Relaxed structures from a DFT study of the reaction Cu(dmap)2* → Cu(dmap)* + dmap* on Al-terminated θ-CuAl2(001) precovered with 1.6 dmap per nm²

They can include metastable forms and reference structures, such as a clean host or a free molecule. Learned potentials proposed many of the starting structures, and made any amorphous part.

A slab (Al80C15Cu30H36N3O3), relaxed in rev-vdW-DF2 with the first 60 atoms held:
167
Lattice="13.5152 0 0 0 13.5152 0 0 0 27.5" pbc="T T F"
Al 2.275 0.068 6
Al 5.474 0.428 6
Al 13.447 2.275 6
Al 3.131 2.635 6
Al 7.681 2.771 6
Al 10.88 3.131 6
Al 5.338 4.978 6
Al 8.537 5.338 6
Al 13.087 5.474 6
Al 2.771 5.834 6
Al 10.744 7.681 6
Al 0.428 8.041 6
Al 4.978 8.177 6
Al 8.177 8.537 6
Al 2.635 10.384 6
Al 5.834 10.744 6
Al 10.384 10.88 6
Al 0.068 11.24 6
Al 8.041 13.087 6
Al 11.24 13.447 6
Cu 0 0 7.218
Cu 9.461 1.352 7.218
Cu 5.406 2.703 7.218
Cu 1.352 4.055 7.218
Cu 10.812 5.406 7.218
Cu 6.758 6.758 7.218
Cu 2.703 8.109 7.218
Cu 12.164 9.461 7.218
Cu 8.109 10.812 7.218
Cu 4.055 12.164 7.218
Al 3.987 0.924 8.435
Al 7.186 1.284 8.435
Al 11.736 1.419 8.435
Al 1.419 1.779 8.435
Al 9.393 3.627 8.435
Al 12.591 3.987 8.435
Al 3.627 4.122 8.435
Al 6.826 4.482 8.435
Al 1.284 6.33 8.435
Al 4.482 6.69 8.435
Al 9.033 6.826 8.435
Al 12.232 7.186 8.435
Al 6.69 9.033 8.435
Al 9.889 9.393 8.435
Al 0.924 9.529 8.435
Al 4.122 9.889 8.435
Al 12.096 11.736 8.435
Al 1.779 12.096 8.435
Al 6.33 12.232 8.435
Al 9.529 12.591 8.435
Cu 0 0 9.653
Cu 9.461 1.352 9.653
Cu 5.406 2.703 9.653
Cu 1.352 4.055 9.653
Cu 10.812 5.406 9.653
Cu 6.758 6.758 9.653
Cu 2.703 8.109 9.653
Cu 12.164 9.461 9.653
Cu 8.109 10.812 9.653
Cu 4.055 12.164 9.653
Al 7.714 2.831 10.736
Al 8.236 8.502 10.718
Al 2.596 10.409 10.726
Al 2.286 0.062 10.816
Al 5.474 0.443 10.829
Al 13.458 2.271 10.811
Al 3.119 2.593 10.765
Al 10.924 3.137 10.791
Al 5.291 4.996 10.8
Al 8.535 5.357 10.808
Al 13.103 5.518 10.787
Al 2.781 5.84 10.795
Al 10.769 7.678 10.811
Al 5.833 10.705 10.838
Al 10.386 10.92 10.802
Al 0.1 11.247 10.771
Al 8.07 13.103 10.799
Al 11.231 13.441 10.817
Al 0.447 8.07 10.879
Al 4.966 8.161 10.878
Cu 9.514 1.366 12.125
Cu 5.346 2.706 12.106
Cu 1.331 4.048 12.08
Cu 10.824 5.433 12.103
Cu 6.709 6.746 12.144
Cu 4.081 12.212 12.142
Cu 2.714 8.106 12.173
Cu 12.183 9.488 12.157
Cu 8.165 10.885 12.164
Cu 0.02 13.494 12.174
Al 11.922 11.789 12.926
Al 7.187 1.406 12.975
Al 11.827 1.587 13.005
Al 1.644 1.755 12.958
Al 3.587 4.179 13.017
Al 6.89 4.428 13
Al 6.8 9.028 12.98
Al 9.832 9.229 12.966
Al 1.032 9.86 13.029
Al 4.039 9.955 13.001
Al 6.4 12.397 12.968
Al 9.389 3.673 13.054
Al 12.615 4.068 13.129
Al 1.257 6.303 13.076
Al 8.994 6.763 13.147
Al 12.297 7.18 13.099
Al 4.471 6.63 13.254
Al 4.151 0.901 13.42
Al 1.937 12.389 13.403
Al 9.079 12.927 13.539
O 5.415 9.47 14.226
O 10.65 12.088 14.303
O 4.517 0.54 15.131
N 4.749 6.805 15.533
H 10.844 0.975 15.598
H 9.441 2.057 15.593
H 4.666 4.697 15.609
H 6.315 5.38 15.631
H 6.682 7.611 15.596
C 5.319 9.269 15.648
H 12.014 10.087 15.586
H 0.189 11.547 15.569
H 13.459 13.322 15.594
N 8.941 0.012 15.715
H 1.838 1.274 15.674
H 2.91 7.872 15.682
C 10.753 11.861 15.726
N 1.946 12.697 15.692
H 7.268 1.3 15.783
H 2.785 6.112 15.838
H 10.283 9.737 15.754
H 4.274 9.47 15.933
H 2.352 10.651 15.883
H 6.869 13.106 15.922
C 9.848 1.136 16.032
C 5.287 5.511 16.004
C 5.685 7.844 16.013
H 6.03 11.267 16.024
H 3.788 11.725 15.954
C 0.525 12.492 16.021
H 3.547 2.913 16.091
C 3.398 6.985 16.107
H 7.285 10.003 16.141
C 11.087 10.42 16.077
H 8.667 11.501 16.126
H 11.544 12.523 16.115
C 7.598 0.349 16.225
C 2.343 0.494 16.271
C 3.847 0.784 16.331
C 2.744 11.604 16.27
C 9.419 12.277 16.333
C 6.234 10.244 16.369
C 4.033 2.228 16.805
H 5.105 2.469 16.842
H 4.292 0.12 17.108
H 9.938 1.257 17.129
H 5.292 5.478 17.11
H 5.757 7.775 17.118
H 0.379 12.455 17.119
H 3.452 7.068 17.21
H 11.214 10.322 17.168
H 7.623 0.446 17.328
H 1.947 0.547 17.306
H 2.681 11.608 17.376
H 9.517 12.388 17.432
H 6.088 10.198 17.459
H 3.599 2.393 17.804
